Relaxed structures: Fdd2 Sr3P4(100) on R3m GeTe(11-20)

2 cells of Sr3P4(100) on 4 of GeTe(11-20), with [001] along [2-201]; the film is strained by +4.1% and −1.7% in the plane and −0.4% along its normal. The learned potential PET-MAD placed the film on the substrate, for up to three pairs of terminations. DFT then relaxed up to 6 Å on each side of the interface, with the rest of the substrate held and the rest of the film rigid, and the same atoms of each slab alone.

The interface (44 Ge, 56 P, 42 Sr and 44 Te atoms), relaxed in r2SCAN+rVV10:
186
Lattice="0.281 6.0019 0 -17.278 0 0 0 0 60.48" pbc="T T F"
Te -13.173 2.761 6.543
Te -8.854 2.761 6.543
Te -4.534 2.761 6.543
Te -0.215 2.761 6.543
Ge -13.258 0.068 6.813
Ge -8.939 0.068 6.813
Ge -4.619 0.068 6.813
Ge -0.3 0.068 6.813
Ge -15.198 2.937 8.424
Ge -10.879 2.937 8.424
Ge -6.559 2.937 8.424
Ge -2.24 2.937 8.424
Te -15.194 5.783 8.617
Te -10.875 5.783 8.617
Te -6.555 5.783 8.617
Te -2.236 5.783 8.617
Te -13.136 2.795 10.81
Te -8.817 2.795 10.81
Te -4.497 2.795 10.81
Te -0.178 2.795 10.81
Ge -13.045 0.078 10.889
Ge -8.726 0.078 10.889
Ge -4.406 0.078 10.889
Ge -0.087 0.078 10.889
Ge -14.996 2.988 12.874
Ge -10.677 2.988 12.874
Ge -6.358 2.988 12.874
Ge -2.038 2.988 12.874
Te -15.145 5.795 12.874
Te -10.825 5.795 12.874
Te -6.506 5.795 12.874
Te -2.186 5.795 12.874
Te -13.126 2.794 14.962
Te -8.806 2.794 14.962
Te -4.487 2.794 14.962
Te -0.167 2.794 14.962
Ge -12.696 5.989 14.962
Ge -8.377 5.989 14.962
Ge -4.057 5.989 14.962
Ge 0.262 5.989 14.962
Ge -14.996 2.988 17.05
Ge -10.677 2.988 17.05
Ge -6.358 2.988 17.05
Ge -2.038 2.988 17.05
Te -15.145 5.795 17.05
Te -10.825 5.795 17.05
Te -6.506 5.795 17.05
Te -2.186 5.795 17.05
Te -13.126 2.794 19.138
Te -8.806 2.794 19.138
Te -4.487 2.794 19.138
Te -0.167 2.794 19.138
Ge -12.696 5.989 19.138
Ge -8.377 5.989 19.138
Ge -4.057 5.989 19.138
Ge 0.262 5.989 19.138
Ge -14.996 2.988 21.227
Ge -10.677 2.988 21.227
Ge -6.358 2.988 21.227
Ge -2.038 2.988 21.227
Te -15.145 5.795 21.227
Te -10.825 5.795 21.227
Te -6.506 5.795 21.227
Te -2.186 5.795 21.227
Ge -4.454 0.061 23.122
Ge -8.779 0.088 23.291
Te -0.157 2.74 23.305
Te -8.801 2.839 23.258
Te -4.451 2.809 23.312
Ge 0.189 5.929 23.266
Ge -12.66 5.99 23.346
Te -13.192 2.811 23.438
Te -6.515 5.935 25.228
Te -11.039 0.004 25.36
Ge -15.263 2.855 25.358
Ge -2.321 2.944 25.369
Ge -6.519 3.077 25.437
Te -2.22 5.728 25.427
Te -15.37 5.647 25.523
Ge -11.046 3.425 26.287
Ge -8.552 0.395 27.279
Te -4.415 2.93 27.339
Ge -0.157 5.74 27.309
Ge -12.543 5.242 27.486
Te -0.493 2.489 27.738
Te -8.639 3.148 27.69
Ge -4.036 0.299 27.879
P -14.958 2.375 28.124
P -6.061 5.922 28.425
Te -11.258 0.519 29.333
P -14.109 3.886 29.363
P -5.479 1.086 30.065
Sr -11.053 3.544 30.381
Sr -5.523 3.895 30.391
Sr -14.194 0.727 30.546
Sr -2.505 0.956 30.602
Sr -16.85 3.751 30.648
Sr -8.365 0.683 30.682
P -13.939 3.647 31.745
P -16.994 0.741 31.852
P -8.273 3.673 31.891
P -5.201 0.311 32.111
P -3.369 4.689 32.361
P -12.637 2.196 32.829
P -0.983 2.176 32.987
P -9.538 5.145 32.981
Sr -12.445 5.118 34.037
Sr -9.709 2.17 34.128
Sr -3.911 2.163 34.125
Sr -0.802 5.182 34.142
Sr -15.358 2.138 34.186
Sr -6.661 5.049 34.222
P -1.054 2.142 35.266
P -9.552 5.143 35.266
P -6.628 2.231 35.451
P -15.126 5.232 35.451
P -2.377 0.732 36.396
P -10.876 3.733 36.396
P -14.076 0.64 36.571
P -5.297 3.641 36.571
Sr -16.952 0.594 37.742
Sr -11.118 0.616 37.664
Sr -5.362 0.655 37.689
Sr -8.173 3.595 37.742
Sr -2.339 3.617 37.664
Sr -13.861 3.656 37.689
P -14.025 0.631 38.865
P -5.245 3.632 38.865
P -8.338 0.656 39.015
P -16.836 3.657 39.015
P -3.95 2.158 39.937
P -12.449 5.159 39.937
P -9.642 2.133 40.078
P -0.863 5.134 40.078
Sr -12.566 2.098 41.202
Sr -3.787 5.099 41.202
Sr -6.731 2.115 41.286
Sr -0.97 2.153 41.259
Sr -15.229 5.116 41.286
Sr -9.468 5.154 41.259
P -9.693 2.142 42.37
P -0.913 5.143 42.37
P -15.267 2.231 42.556
P -6.487 5.232 42.556
P -11.016 0.732 43.5
P -2.237 3.733 43.5
P -5.438 0.64 43.675
P -13.936 3.641 43.675
Sr -8.313 0.594 44.847
Sr -2.479 0.616 44.769
Sr -14.001 0.655 44.794
Sr -16.812 3.595 44.847
Sr -10.978 3.617 44.769
Sr -5.222 3.656 44.794
P -5.386 0.631 45.969
P -13.884 3.632 45.969
P -16.977 0.656 46.119
P -8.197 3.657 46.119
P -12.589 2.158 47.041
P -3.81 5.159 47.041
P -1.003 2.133 47.182
P -9.502 5.134 47.182
Sr -4.035 2.011 48.311
Sr -9.574 2.177 48.332
Sr -12.534 5.012 48.311
Sr -0.794 5.178 48.332
Sr -15.354 2.17 48.361
Sr -6.574 5.171 48.361
P -1.042 2.184 49.422
P -9.54 5.185 49.422
P -6.883 1.731 50.158
P -15.382 4.732 50.158
P -14.263 0.465 50.555
P -2.378 0.836 50.621
P -5.483 3.466 50.555
P -10.876 3.837 50.621
Sr -11.37 0.94 51.362
Sr -2.591 3.941 51.362
Sr -16.882 0.955 51.803
Sr -8.103 3.956 51.803
Sr -4.892 1.143 52.539
Sr -13.39 4.144 52.539
P -14.154 1.185 52.746
P -5.374 4.186 52.746
P -12.501 0.54 53.963
P -3.721 3.541 53.963

The strained slab of Fdd2 Sr3P4(100) alone (56 P and 42 Sr atoms), relaxed in r2SCAN+rVV10:
98
Lattice="0.281 6.0019 0 -17.278 0 0 0 0 40.32" pbc="T T F"
P -6.918 0.131 7.403
P -15.414 3.122 7.403
P -5.37 1.04 8.576
P -13.871 4.04 8.576
Sr -14.313 1.041 9.141
Sr -5.536 4.044 9.136
Sr -2.607 0.926 9.646
Sr -11.105 3.925 9.646
Sr -8.176 0.848 9.866
Sr -16.676 3.848 9.863
P -5.307 0.627 10.823
P -17.027 0.794 10.788
P -13.806 3.63 10.823
P -8.248 3.795 10.788
P -12.404 1.907 11.466
P -3.624 4.904 11.462
P -1.029 2.205 11.951
P -9.528 5.207 11.951
Sr -3.943 2.157 13.037
Sr -12.441 5.158 13.038
Sr -15.308 2.092 13.088
Sr -9.661 2.204 13.094
Sr -6.529 5.092 13.088
Sr -0.882 5.204 13.094
P -1.051 2.166 14.215
P -9.55 5.167 14.215
P -6.625 2.256 14.4
P -15.123 5.256 14.4
P -2.375 0.756 15.345
P -10.873 3.757 15.345
P -14.074 0.665 15.52
P -5.294 3.666 15.52
Sr -11.116 0.641 16.613
Sr -5.36 0.68 16.638
Sr -2.336 3.642 16.613
Sr -13.858 3.681 16.638
Sr -16.95 0.619 16.691
Sr -8.17 3.62 16.691
P -14.022 0.656 17.814
P -5.243 3.657 17.814
P -8.335 0.681 17.964
P -16.834 3.682 17.964
P -3.948 2.183 18.886
P -12.446 5.184 18.886
P -9.64 2.158 19.026
P -0.86 5.159 19.026
Sr -12.563 2.123 20.151
Sr -6.728 2.14 20.235
Sr -0.967 2.178 20.208
Sr -15.227 5.141 20.235
Sr -3.784 5.124 20.151
Sr -9.466 5.179 20.208
P -9.69 2.166 21.319
P -0.911 5.167 21.319
P -15.264 2.256 21.505
P -6.484 5.256 21.505
P -11.014 0.756 22.449
P -2.234 3.757 22.449
P -5.435 0.665 22.625
P -13.933 3.666 22.625
Sr -2.477 0.641 23.718
Sr -13.999 0.68 23.743
Sr -10.975 3.642 23.718
Sr -5.219 3.681 23.743
Sr -8.311 0.619 23.796
Sr -16.809 3.62 23.796
P -5.383 0.656 24.918
P -13.882 3.657 24.918
P -16.974 0.681 25.068
P -8.194 3.682 25.068
P -12.587 2.183 25.99
P -3.807 5.184 25.99
P -1.001 2.158 26.131
P -9.499 5.159 26.131
Sr -4.033 2.036 27.26
Sr -15.351 2.195 27.31
Sr -9.571 2.202 27.281
Sr -12.531 5.037 27.26
Sr -6.572 5.196 27.31
Sr -0.792 5.203 27.281
P -1.039 2.209 28.371
P -9.538 5.21 28.371
P -6.88 1.756 29.107
P -15.379 4.756 29.107
P -14.26 0.49 29.504
P -5.481 3.491 29.504
P -2.375 0.861 29.57
P -10.873 3.862 29.57
Sr -11.368 0.964 30.311
Sr -2.588 3.965 30.311
Sr -16.88 0.98 30.752
Sr -8.1 3.981 30.752
Sr -4.889 1.168 31.488
Sr -13.388 4.169 31.488
P -14.151 1.21 31.695
P -5.372 4.211 31.695
P -12.498 0.565 32.912
P -3.719 3.566 32.912
